Relaxed structures from a DFT study of B substituting for Si at the coincidence interface of tetragonal WSi2(110) with N-terminated TiN(111)

They can include metastable forms and reference structures, such as a clean host or a free molecule. Learned potentials proposed many of the starting structures, and made any amorphous part.

A periodic cell (BN36Si51Ti27W26), relaxed in r2SCAN with the first 30 atoms held:
141
Lattice="9.0291 0 0 4.4596 7.8509 0 0.211 0.8546 23.8092" pbc="T T T"
Ti 1.488 0.871 19.346
Ti 7.527 0.857 19.289
Ti 6.018 3.502 19.304
Ti 9.008 3.496 19.255
Ti 4.458 6.132 19.273
Ti 7.488 6.1 19.286
Ti 10.525 6.139 19.298
Ti 4.536 0.872 19.383
Ti 3.003 3.52 19.427
N 1.38 2.684 20.333
N 7.472 7.735 20.333
N 4.603 2.68 20.39
N 3.004 5.223 20.354
N 8.992 5.24 20.44
N 4.514 7.879 20.362
N 10.48 7.886 20.368
N 7.53 2.649 20.507
N 6.009 5.255 20.503
W 7.517 4.397 21.996
Si 5.136 3.008 22.128
Si 9.947 2.996 22.067
Si 9.708 5.662 22.109
Si 7.502 7.181 22.072
Si 7.518 1.8 22.158
Si 5.261 5.669 22.156
W 2.986 4.462 22.406
W 5.163 8.274 22.364
W 9.798 8.267 22.392
Si 12.005 7.001 22.517
Si 2.984 1.752 22.559
Si 8.382 4.173 0.619
W 8.419 1.578 0.741
Si 6.185 2.894 0.684
W 6.143 5.488 0.743
Si 1.648 0.255 0.826
Si 6.174 0.276 0.758
W 3.928 1.58 0.813
Si 10.661 2.902 0.754
Si 3.902 4.179 0.764
W 10.644 5.492 0.821
Si 3.889 6.815 0.798
Si 8.404 6.783 0.751
Si 2.807 0.935 3.045
Si 7.32 0.939 3.011
Si 5.04 2.236 3.048
Si 9.536 2.234 3.022
W 2.773 3.537 3.046
W 7.287 3.543 3.023
Si 9.535 4.85 3.038
Si 5.036 4.856 3.01
Si 7.26 6.145 3.017
Si 11.761 6.147 3.041
W 5 7.466 3.048
W 9.514 7.473 3.046
Si 1.661 0.277 5.311
Si 6.175 0.273 5.304
W 3.917 1.595 5.316
W 8.429 1.591 5.302
Si 1.656 2.901 5.318
Si 6.178 2.903 5.302
Si 3.883 4.196 5.309
Si 8.406 4.197 5.315
W 6.148 5.508 5.297
W 10.662 5.505 5.316
Si 3.88 6.822 5.319
Si 8.409 6.827 5.298
Si 7.288 6.19 7.53
Si 2.798 0.938 7.619
Si 7.304 0.935 7.583
Si 5.039 2.238 7.606
Si 9.557 2.249 7.593
W 7.305 3.544 7.587
W 2.76 3.553 7.616
Si 5.018 4.864 7.557
Si 11.764 6.158 7.634
W 4.99 7.499 7.554
W 9.52 7.471 7.561
Si 9.553 4.868 7.664
W 6.117 5.543 9.658
W 3.954 1.557 9.85
W 8.436 1.569 9.814
Si 10.643 8.112 9.844
Si 6.187 2.89 9.857
Si 3.913 4.214 9.856
Si 8.316 4.317 9.892
Si 8.389 6.834 9.875
Si 3.908 6.862 9.853
Si 6.123 8.087 9.871
Si 1.707 2.81 9.987
W 10.651 5.564 9.985
Si 5.317 4.949 11.796
W 3.025 3.638 12.137
W 9.297 3.579 12.054
Si 4.377 0.827 12.238
Si 8.196 1.179 12.159
B 10.834 6.428 12.22
N 10.33 7.689 12.893
N 11.767 5.51 13.064
N 4.497 2.404 13.209
N 7.629 2.526 13.207
N 1.551 2.588 13.288
N 9 5.147 13.252
N 5.976 5.231 13.334
N 7.6 7.899 13.274
N 4.39 7.968 13.295
Ti 6.021 7.072 14.248
Ti 7.486 4.281 14.278
Ti 2.966 1.772 14.434
Ti 4.453 4.329 14.367
Ti 10.559 4.383 14.445
Ti 8.942 6.776 14.352
Ti 12.025 6.97 14.415
Ti 6.015 1.8 14.465
Ti 9.147 1.794 14.525
N 1.547 0.834 15.644
N 4.535 0.867 15.635
N 7.515 0.88 15.62
N 5.99 3.482 15.589
N 4.462 6.127 15.56
N 7.469 6.096 15.571
N 10.49 6.133 15.636
N 3.021 3.503 15.665
N 9.005 3.515 15.655
Ti 2.956 5.24 16.836
Ti 6.001 5.239 16.768
Ti 8.986 5.23 16.816
Ti 4.453 7.873 16.845
Ti 7.492 7.876 16.84
Ti 1.539 2.609 16.872
Ti 4.51 2.637 16.873
Ti 7.499 2.6 16.855
Ti 10.494 7.853 16.86
N 7.479 4.375 18.045
N 5.989 6.967 18.027
N 8.985 6.973 18.049
N 3.019 1.75 18.099
N 6.019 1.755 18.07
N 9.027 1.757 18.06
N 4.499 4.374 18.06
N 10.517 4.375 18.062
N 11.999 6.982 18.086

A slab (BN36Si51Ti27W26), relaxed in r2SCAN with the first 30 atoms held:
141
Lattice="9.0291 0 0 4.4596 7.8509 0 0 0 35.81" pbc="T T F"
Ti 9.008 3.496 12.332
Ti 1.488 0.871 12.423
Ti 7.527 0.857 12.367
Ti 6.018 3.502 12.382
Ti 4.458 6.132 12.35
Ti 7.488 6.1 12.364
Ti 10.525 6.139 12.375
Ti 4.536 0.872 12.461
Ti 3.003 3.52 12.505
N 0.054 0.028 13.44
N 6.02 0.035 13.446
N 10.409 2.684 13.41
N 3.004 5.223 13.431
N 7.472 7.735 13.411
N 4.603 2.68 13.467
N 8.992 5.24 13.517
N 7.53 2.649 13.585
N 6.009 5.255 13.58
Si 9.947 2.996 15.145
W 7.517 4.397 15.073
Si 7.518 1.8 15.235
Si 5.136 3.008 15.206
Si 5.261 5.669 15.233
Si 9.708 5.662 15.187
Si 7.502 7.181 15.15
W 0.703 0.423 15.442
W 5.338 0.416 15.47
W 2.986 4.462 15.484
Si 2.984 1.752 15.637
Si 12.005 7.001 15.594
N 0.004 0.006 6.504
N 3.015 0.007 6.503
N 6.024 0.007 6.506
N 1.492 2.623 6.503
N 4.501 2.624 6.509
N 7.509 2.622 6.502
N 2.978 5.239 6.507
N 5.986 5.24 6.502
N 8.998 5.241 6.5
Ti 6.004 1.746 7.249
Ti 9.017 1.747 7.241
Ti 4.481 4.364 7.25
Ti 7.492 4.364 7.228
Ti 10.502 4.364 7.243
Ti 5.969 6.983 7.241
Ti 8.979 6.983 7.241
Ti 11.988 6.981 7.25
Ti 2.996 1.747 7.251
N 1.523 0.889 8.785
N 4.514 0.888 8.792
N 7.529 0.887 8.778
N 2.999 3.493 8.793
N 6.004 3.5 8.792
N 9.022 3.5 8.787
N 4.487 6.113 8.779
N 7.495 6.121 8.787
N 10.5 6.115 8.782
Ti 0.012 0.014 9.907
Ti 3.028 0.015 9.899
Ti 6.038 0.016 9.918
Ti 1.509 2.629 9.9
Ti 4.508 2.627 9.926
Ti 7.519 2.622 9.881
Ti 2.988 5.245 9.92
Ti 5.99 5.25 9.88
Ti 9.018 5.254 9.875
N 6.025 1.76 11.137
N 9.027 1.759 11.118
N 4.503 4.373 11.138
N 7.501 4.371 11.124
N 10.514 4.376 11.126
N 5.984 6.986 11.118
N 8.995 6.986 11.127
N 3.016 1.759 11.155
N 12.002 6.991 11.154
Si 8.594 5.018 17.496
Si 6.387 1.121 17.641
W 8.63 2.421 17.614
Si 6.397 3.74 17.564
Si 10.87 3.748 17.637
Si 4.117 5.026 17.644
W 6.356 6.333 17.615
Si 8.615 7.626 17.633
Si 1.861 1.099 17.708
W 4.141 2.426 17.688
W 10.856 6.336 17.698
Si 13.129 7.658 17.68
W 0.749 0.455 19.917
W 5.265 0.46 19.915
Si 3.014 1.772 19.917
Si 7.529 1.777 19.889
Si 5.253 3.075 19.92
Si 9.747 3.071 19.896
W 2.984 4.375 19.913
W 7.5 4.38 19.892
Si 5.248 5.694 19.885
Si 9.743 5.687 19.912
Si 7.473 6.984 19.893
Si 11.974 6.984 19.916
Si 1.871 1.107 22.181
Si 6.389 1.107 22.177
W 4.131 2.415 22.171
W 8.643 2.422 22.182
Si 6.39 3.737 22.164
Si 10.888 3.73 22.168
Si 4.095 5.031 22.187
Si 8.618 5.031 22.192
W 6.361 6.344 22.156
W 10.864 6.348 22.176
Si 8.616 7.657 22.177
Si 13.118 7.654 22.175
W 0.745 0.456 24.419
W 5.268 0.46 24.432
Si 2.983 1.786 24.447
Si 5.234 3.065 24.44
W 3.01 4.401 24.377
Si 5.24 5.693 24.419
Si 7.494 7.002 24.416
Si 7.521 1.763 24.476
Si 9.781 3.081 24.501
W 7.511 4.372 24.451
Si 9.796 5.666 24.527
Si 11.988 7.005 24.475
Si 1.868 0.993 26.638
Si 4.052 5.063 26.622
W 6.319 6.338 26.585
W 4.062 2.384 26.684
W 8.684 2.429 26.722
Si 6.363 3.659 26.671
Si 8.585 5.173 26.659
Si 8.598 7.687 26.716
Si 6.368 1.051 26.777
W 10.852 6.4 26.809
Si 13.141 7.703 26.779
B 1.814 2.826 27.491
W 9.664 4.256 28.585
Si 5.569 5.15 28.613
W 3.231 4.058 28.658
Si 7.466 3.13 28.868
Si 5.231 2.654 29.041
Si 11.134 6.164 29.269

A slab (BN36Si51Ti27W26), relaxed in r2SCAN with the first 30 atoms held:
141
Lattice="9.0291 0 0 4.4596 7.8509 0 0 0 35.81" pbc="T T F"
Ti 9.008 3.496 12.332
Ti 1.488 0.871 12.423
Ti 7.527 0.857 12.367
Ti 6.018 3.502 12.382
Ti 4.458 6.132 12.35
Ti 7.488 6.1 12.364
Ti 10.525 6.139 12.375
Ti 4.536 0.872 12.461
Ti 3.003 3.52 12.505
N 0.054 0.028 13.44
N 6.02 0.035 13.446
N 10.409 2.684 13.41
N 3.004 5.223 13.431
N 7.472 7.735 13.411
N 4.603 2.68 13.467
N 8.992 5.24 13.517
N 7.53 2.649 13.585
N 6.009 5.255 13.58
Si 9.947 2.996 15.145
W 7.517 4.397 15.073
Si 7.518 1.8 15.235
Si 5.136 3.008 15.206
Si 5.261 5.669 15.233
Si 9.708 5.662 15.187
Si 7.502 7.181 15.15
W 0.703 0.423 15.442
W 5.338 0.416 15.47
W 2.986 4.462 15.484
Si 2.984 1.752 15.637
Si 12.005 7.001 15.594
N 0.003 0.006 6.504
N 3.014 0.007 6.503
N 6.023 0.007 6.507
N 1.492 2.623 6.504
N 4.501 2.623 6.509
N 7.508 2.622 6.502
N 2.977 5.239 6.507
N 5.985 5.239 6.502
N 8.997 5.24 6.5
Ti 6.003 1.746 7.249
Ti 9.016 1.747 7.241
Ti 4.48 4.364 7.25
Ti 7.491 4.364 7.228
Ti 10.502 4.364 7.243
Ti 5.968 6.983 7.241
Ti 8.979 6.983 7.242
Ti 11.988 6.981 7.25
Ti 2.996 1.747 7.251
N 1.522 0.889 8.785
N 4.513 0.888 8.792
N 7.528 0.887 8.778
N 2.999 3.492 8.793
N 6.003 3.499 8.792
N 9.021 3.5 8.787
N 4.486 6.113 8.779
N 7.495 6.121 8.787
N 10.5 6.115 8.782
Ti 0.012 0.014 9.908
Ti 3.028 0.015 9.899
Ti 6.038 0.016 9.918
Ti 1.509 2.629 9.9
Ti 4.508 2.627 9.926
Ti 7.519 2.622 9.881
Ti 2.988 5.245 9.92
Ti 5.99 5.25 9.88
Ti 9.018 5.254 9.875
N 6.025 1.76 11.137
N 9.026 1.759 11.118
N 4.502 4.373 11.138
N 7.501 4.371 11.124
N 10.514 4.376 11.126
N 5.984 6.986 11.118
N 8.995 6.986 11.127
N 3.016 1.759 11.156
N 12.002 6.991 11.154
Si 8.594 5.018 17.495
Si 6.386 1.121 17.641
W 8.63 2.421 17.616
Si 6.396 3.739 17.562
Si 10.871 3.748 17.636
Si 4.116 5.025 17.645
W 6.355 6.332 17.618
Si 8.615 7.626 17.632
Si 1.86 1.099 17.708
W 4.141 2.426 17.689
W 10.856 6.337 17.699
Si 13.129 7.658 17.68
W 0.749 0.453 19.921
W 5.264 0.459 19.92
Si 3.016 1.772 19.918
Si 7.528 1.776 19.884
Si 5.253 3.074 19.919
Si 9.746 3.071 19.896
W 2.983 4.373 19.917
W 7.498 4.38 19.896
Si 5.247 5.693 19.885
Si 9.742 5.686 19.909
Si 7.472 6.983 19.891
Si 11.972 6.984 19.915
Si 1.87 1.105 22.177
Si 6.388 1.106 22.172
W 4.128 2.426 22.182
W 8.636 2.419 22.176
Si 6.389 3.735 22.17
Si 10.891 3.729 22.174
Si 4.099 5.029 22.169
Si 8.612 5.029 22.19
W 6.356 6.342 22.166
W 10.871 6.334 22.184
Si 8.614 7.654 22.174
Si 13.117 7.654 22.183
W 5.267 0.449 24.417
W 0.742 0.456 24.421
Si 3.003 1.751 24.44
Si 9.746 3.06 24.447
Si 5.246 5.693 24.426
Si 7.485 7.008 24.429
Si 7.507 1.762 24.475
Si 5.249 3.064 24.462
W 2.971 4.375 24.452
W 7.51 4.383 24.456
Si 9.759 5.691 24.505
Si 11.98 7.004 24.469
Si 4.102 5.127 26.638
W 6.309 6.382 26.607
Si 1.855 1.05 26.741
W 4.185 2.396 26.683
W 8.653 2.412 26.686
Si 10.96 3.531 26.686
Si 8.532 5.225 26.729
Si 8.638 7.723 26.741
Si 6.391 1.042 26.787
Si 6.373 3.714 26.757
W 10.863 6.333 26.791
Si 13.133 7.725 26.764
B 5.396 3.126 28.609
W 9.619 4.25 28.606
W 3.317 4.089 28.675
Si 5.469 5.316 28.691
Si 7.401 2.982 28.875
Si 11.1 6.154 29.298

A slab (BN36Si51Ti27W26), relaxed in r2SCAN with the first 30 atoms held:
141
Lattice="9.0291 0 0 4.4596 7.8509 0 0 0 35.81" pbc="T T F"
Ti 9.008 3.496 12.332
Ti 1.488 0.871 12.423
Ti 7.527 0.857 12.367
Ti 6.018 3.502 12.382
Ti 4.458 6.132 12.35
Ti 7.488 6.1 12.364
Ti 10.525 6.139 12.375
Ti 4.536 0.872 12.461
Ti 3.003 3.52 12.505
N 0.054 0.028 13.44
N 6.02 0.035 13.446
N 10.409 2.684 13.41
N 3.004 5.223 13.431
N 7.472 7.735 13.411
N 4.603 2.68 13.467
N 8.992 5.24 13.517
N 7.53 2.649 13.585
N 6.009 5.255 13.58
Si 9.947 2.996 15.145
W 7.517 4.397 15.073
Si 7.518 1.8 15.235
Si 5.136 3.008 15.206
Si 5.261 5.669 15.233
Si 9.708 5.662 15.187
Si 7.502 7.181 15.15
W 0.703 0.423 15.442
W 5.338 0.416 15.47
W 2.986 4.462 15.484
Si 2.984 1.752 15.637
Si 12.005 7.001 15.594
N 0.004 0.006 6.504
N 3.014 0.007 6.503
N 6.024 0.007 6.507
N 1.492 2.623 6.503
N 4.501 2.624 6.509
N 7.509 2.622 6.502
N 2.978 5.239 6.507
N 5.985 5.24 6.502
N 8.997 5.24 6.5
Ti 6.003 1.746 7.249
Ti 9.016 1.747 7.241
Ti 4.48 4.364 7.25
Ti 7.491 4.364 7.228
Ti 10.502 4.364 7.243
Ti 5.968 6.983 7.241
Ti 8.979 6.983 7.242
Ti 11.988 6.981 7.25
Ti 2.996 1.747 7.251
N 1.523 0.889 8.785
N 4.514 0.888 8.792
N 7.529 0.887 8.778
N 2.999 3.492 8.793
N 6.004 3.5 8.792
N 9.022 3.5 8.787
N 4.487 6.113 8.779
N 7.495 6.121 8.787
N 10.5 6.115 8.782
Ti 0.012 0.014 9.908
Ti 3.028 0.015 9.899
Ti 6.038 0.016 9.918
Ti 1.509 2.629 9.9
Ti 4.508 2.627 9.926
Ti 7.519 2.622 9.881
Ti 2.988 5.245 9.92
Ti 5.99 5.25 9.88
Ti 9.018 5.254 9.875
N 6.025 1.76 11.137
N 9.026 1.759 11.118
N 4.503 4.373 11.138
N 7.501 4.371 11.124
N 10.514 4.376 11.126
N 5.984 6.986 11.118
N 8.995 6.986 11.127
N 3.016 1.759 11.155
N 12.002 6.991 11.154
Si 8.594 5.016 17.495
Si 6.387 1.119 17.64
W 8.631 2.42 17.616
Si 6.397 3.737 17.563
Si 10.871 3.746 17.636
Si 4.116 5.023 17.645
W 6.355 6.33 17.617
Si 8.615 7.624 17.631
Si 1.861 1.097 17.708
W 4.141 2.424 17.69
W 10.856 6.335 17.699
Si 13.129 7.656 17.679
W 0.75 0.451 19.92
W 5.264 0.456 19.918
Si 3.017 1.769 19.917
Si 7.529 1.774 19.883
Si 5.255 3.071 19.923
Si 9.747 3.068 19.896
W 2.984 4.37 19.916
W 7.499 4.376 19.897
Si 5.248 5.69 19.885
Si 9.742 5.682 19.909
Si 7.472 6.979 19.891
Si 11.973 6.98 19.917
Si 1.872 1.101 22.174
Si 6.388 1.101 22.169
W 4.13 2.424 22.182
W 8.637 2.415 22.177
Si 6.393 3.735 22.18
Si 10.893 3.728 22.178
Si 4.101 5.025 22.174
Si 8.613 5.025 22.194
W 6.357 6.337 22.164
W 10.871 6.328 22.18
Si 8.616 7.648 22.168
Si 13.12 7.647 22.179
W 0.751 0.444 24.419
W 5.272 0.446 24.401
Si 3.006 1.742 24.436
Si 9.746 3.055 24.439
Si 5.256 5.685 24.446
Si 7.484 6.999 24.412
Si 11.98 7 24.449
Si 7.513 1.759 24.469
Si 5.254 3.057 24.475
W 2.975 4.375 24.453
W 7.519 4.383 24.482
Si 9.726 5.678 24.54
B 8.605 5.308 26.552
W 6.373 6.329 26.622
Si 1.864 1.022 26.729
W 4.151 2.364 26.659
W 8.658 2.414 26.691
Si 10.949 3.539 26.669
Si 4.082 5.093 26.661
W 10.848 6.338 26.719
Si 8.62 7.631 26.674
Si 6.379 1.028 26.758
Si 6.432 3.724 26.785
Si 13.153 7.705 26.751
W 9.408 4.449 28.358
W 3.129 4.191 28.715
Si 5.457 5.288 28.67
Si 7.523 2.938 28.924
Si 5.198 2.763 28.967
Si 11.018 6.266 29.209

A slab (BN36Si51Ti27W26), relaxed in r2SCAN with the first 30 atoms held:
141
Lattice="9.0291 0 0 4.4596 7.8509 0 0 0 35.81" pbc="T T F"
Ti 9.008 3.496 12.332
Ti 1.488 0.871 12.423
Ti 7.527 0.857 12.367
Ti 6.018 3.502 12.382
Ti 4.458 6.132 12.35
Ti 7.488 6.1 12.364
Ti 10.525 6.139 12.375
Ti 4.536 0.872 12.461
Ti 3.003 3.52 12.505
N 0.054 0.028 13.44
N 6.02 0.035 13.446
N 10.409 2.684 13.41
N 3.004 5.223 13.431
N 7.472 7.735 13.411
N 4.603 2.68 13.467
N 8.992 5.24 13.517
N 7.53 2.649 13.585
N 6.009 5.255 13.58
Si 9.947 2.996 15.145
W 7.517 4.397 15.073
Si 7.518 1.8 15.235
Si 5.136 3.008 15.206
Si 5.261 5.669 15.233
Si 9.708 5.662 15.187
Si 7.502 7.181 15.15
W 0.703 0.423 15.442
W 5.338 0.416 15.47
W 2.986 4.462 15.484
Si 2.984 1.752 15.637
Si 12.005 7.001 15.594
N 0.003 0.006 6.504
N 3.014 0.007 6.503
N 6.023 0.007 6.506
N 1.492 2.623 6.503
N 4.501 2.623 6.509
N 7.508 2.622 6.502
N 2.977 5.239 6.507
N 5.985 5.239 6.502
N 8.997 5.24 6.5
Ti 6.003 1.746 7.249
Ti 9.016 1.747 7.241
Ti 4.48 4.364 7.25
Ti 7.491 4.364 7.228
Ti 10.502 4.363 7.243
Ti 5.968 6.982 7.241
Ti 8.978 6.982 7.241
Ti 11.988 6.98 7.25
Ti 2.995 1.747 7.251
N 1.523 0.889 8.785
N 4.513 0.888 8.792
N 7.529 0.887 8.778
N 2.999 3.492 8.793
N 6.003 3.499 8.792
N 9.022 3.5 8.787
N 4.487 6.113 8.779
N 7.495 6.121 8.787
N 10.5 6.115 8.782
Ti 0.012 0.014 9.908
Ti 3.028 0.015 9.899
Ti 6.038 0.016 9.918
Ti 1.509 2.629 9.9
Ti 4.508 2.627 9.926
Ti 7.519 2.621 9.881
Ti 2.988 5.245 9.92
Ti 5.99 5.25 9.88
Ti 9.017 5.254 9.875
N 6.025 1.76 11.137
N 9.026 1.759 11.118
N 4.503 4.373 11.138
N 7.501 4.371 11.124
N 10.514 4.376 11.126
N 5.984 6.985 11.118
N 8.995 6.986 11.127
N 3.016 1.759 11.156
N 12.002 6.991 11.154
Si 8.593 5.018 17.495
Si 6.386 1.121 17.64
W 8.63 2.421 17.616
Si 6.395 3.739 17.562
Si 10.87 3.748 17.636
Si 4.115 5.025 17.646
W 6.354 6.332 17.618
Si 8.614 7.626 17.632
Si 1.86 1.099 17.708
W 4.14 2.426 17.69
W 10.854 6.337 17.699
Si 13.128 7.658 17.679
W 0.748 0.453 19.92
W 5.261 0.46 19.921
Si 3.014 1.772 19.917
Si 7.527 1.776 19.887
Si 5.251 3.074 19.918
Si 9.746 3.071 19.896
W 2.982 4.374 19.919
W 7.496 4.38 19.894
Si 5.246 5.694 19.889
Si 9.741 5.687 19.911
Si 7.469 6.982 19.891
Si 11.972 6.986 19.911
Si 1.87 1.107 22.174
Si 6.386 1.105 22.177
W 4.126 2.428 22.18
W 8.635 2.418 22.174
Si 6.384 3.734 22.163
Si 10.892 3.729 22.183
Si 4.095 5.031 22.179
Si 8.607 5.027 22.181
W 6.354 6.341 22.171
W 10.868 6.335 22.176
Si 8.611 7.657 22.174
Si 13.116 7.652 22.185
W 0.743 0.465 24.417
W 5.267 0.454 24.414
Si 3.001 1.755 24.438
W 7.504 4.375 24.446
Si 5.234 5.692 24.438
Si 9.768 5.701 24.448
Si 7.474 7.009 24.447
Si 7.511 1.763 24.474
Si 5.242 3.07 24.461
Si 9.743 3.065 24.46
W 2.972 4.385 24.469
Si 11.99 7.004 24.488
Si 8.601 5.227 26.594
W 6.354 6.33 26.612
Si 1.853 1.026 26.739
W 4.17 2.405 26.664
W 8.663 2.404 26.695
Si 10.977 3.542 26.717
Si 4.107 5.116 26.737
Si 8.612 7.729 26.744
Si 6.387 1.065 26.774
Si 6.335 3.732 26.766
W 10.825 6.381 26.752
Si 13.163 7.702 26.768
B 7.287 5.084 28.199
W 9.48 4.221 28.588
W 3.035 4.362 28.786
Si 5.02 2.815 28.971
Si 7.342 3.093 28.966
Si 10.696 6.335 29.235

A slab (BN36Si51Ti27W26), relaxed in r2SCAN with the first 30 atoms held:
141
Lattice="9.0291 0 0 4.4596 7.8509 0 0 0 35.81" pbc="T T F"
Ti 9.008 3.496 12.332
Ti 1.488 0.871 12.423
Ti 7.527 0.857 12.367
Ti 6.018 3.502 12.382
Ti 4.458 6.132 12.35
Ti 7.488 6.1 12.364
Ti 10.525 6.139 12.375
Ti 4.536 0.872 12.461
Ti 3.003 3.52 12.505
N 0.054 0.028 13.44
N 6.02 0.035 13.446
N 10.409 2.684 13.41
N 3.004 5.223 13.431
N 7.472 7.735 13.411
N 4.603 2.68 13.467
N 8.992 5.24 13.517
N 7.53 2.649 13.585
N 6.009 5.255 13.58
Si 9.947 2.996 15.145
W 7.517 4.397 15.073
Si 7.518 1.8 15.235
Si 5.136 3.008 15.206
Si 5.261 5.669 15.233
Si 9.708 5.662 15.187
Si 7.502 7.181 15.15
W 0.703 0.423 15.442
W 5.338 0.416 15.47
W 2.986 4.462 15.484
Si 2.984 1.752 15.637
Si 12.005 7.001 15.594
B 5.957 5.262 5.017
N 5.987 5.242 6.373
N 0.021 0.003 6.516
N 2.999 0.002 6.513
N 6.022 0.009 6.51
N 1.492 2.626 6.499
N 4.5 2.644 6.519
N 7.513 2.642 6.512
N 2.992 5.228 6.519
N 8.984 5.229 6.51
Ti 6.002 1.744 7.269
Ti 2.991 1.753 7.264
Ti 9.024 1.754 7.262
Ti 4.406 4.325 7.347
Ti 7.565 4.322 7.316
Ti 10.502 4.357 7.263
Ti 8.98 6.986 7.262
Ti 11.983 6.984 7.268
Ti 5.965 7.076 7.34
N 1.52 0.882 8.751
N 4.516 0.887 8.779
N 7.527 0.885 8.766
N 3.002 3.495 8.76
N 6.003 3.512 8.774
N 9.014 3.503 8.753
N 4.498 6.105 8.758
N 7.485 6.116 8.769
N 10.502 6.118 8.769
Ti 3.042 0.008 9.924
Ti 6.042 0.011 9.919
Ti 9.027 0.006 9.928
Ti 1.51 2.625 9.906
Ti 4.518 2.619 9.948
Ti 7.512 2.616 9.909
Ti 5.995 5.247 9.89
Ti 9.017 5.263 9.906
Ti 12.017 5.262 9.94
N 6.023 1.759 11.142
N 9.03 1.76 11.118
N 4.501 4.37 11.14
N 7.503 4.37 11.126
N 10.515 4.369 11.126
N 5.985 6.987 11.12
N 8.995 6.988 11.132
N 3.014 1.76 11.152
N 12 6.992 11.159
Si 8.594 5.015 17.496
Si 6.387 1.119 17.641
W 8.631 2.419 17.618
Si 6.397 3.737 17.561
Si 10.871 3.745 17.637
Si 4.117 5.023 17.645
W 6.355 6.33 17.617
Si 8.616 7.623 17.632
Si 1.862 1.097 17.709
W 4.141 2.424 17.69
W 10.856 6.334 17.7
Si 13.129 7.655 17.68
W 0.751 0.448 19.921
W 5.265 0.455 19.92
Si 3.018 1.767 19.919
Si 7.529 1.772 19.886
Si 5.255 3.07 19.921
Si 9.748 3.067 19.898
W 2.984 4.369 19.918
W 7.499 4.376 19.897
Si 5.248 5.688 19.885
Si 9.743 5.682 19.912
Si 7.475 6.979 19.892
Si 11.974 6.98 19.915
Si 1.874 1.101 22.173
Si 6.388 1.101 22.177
W 4.129 2.424 22.18
W 8.638 2.412 22.175
Si 6.388 3.727 22.171
Si 10.894 3.724 22.18
Si 4.101 5.024 22.173
Si 8.613 5.022 22.192
W 6.357 6.337 22.166
W 10.872 6.327 22.181
Si 8.617 7.65 22.179
Si 13.115 7.647 22.183
W 5.273 0.439 24.413
W 0.745 0.457 24.411
Si 3.01 1.744 24.432
Si 9.753 3.055 24.444
W 7.52 4.355 24.45
Si 5.245 5.684 24.423
Si 7.479 6.993 24.431
Si 7.508 1.755 24.488
Si 5.26 3.057 24.482
W 2.981 4.38 24.465
Si 9.76 5.685 24.498
Si 11.986 6.997 24.48
W 6.319 6.37 26.546
Si 1.857 1.033 26.721
W 4.163 2.388 26.653
W 8.676 2.407 26.687
Si 10.975 3.54 26.681
Si 4.139 5.101 26.711
Si 8.512 5.203 26.697
Si 8.616 7.705 26.705
Si 13.147 7.7 26.741
Si 6.349 3.79 26.842
W 10.838 6.351 26.77
Si 6.385 1.061 26.857
W 9.623 4.277 28.611
W 3.133 4.226 28.751
Si 5.201 2.758 28.935
Si 7.506 2.968 28.881
Si 11.004 6.299 29.264
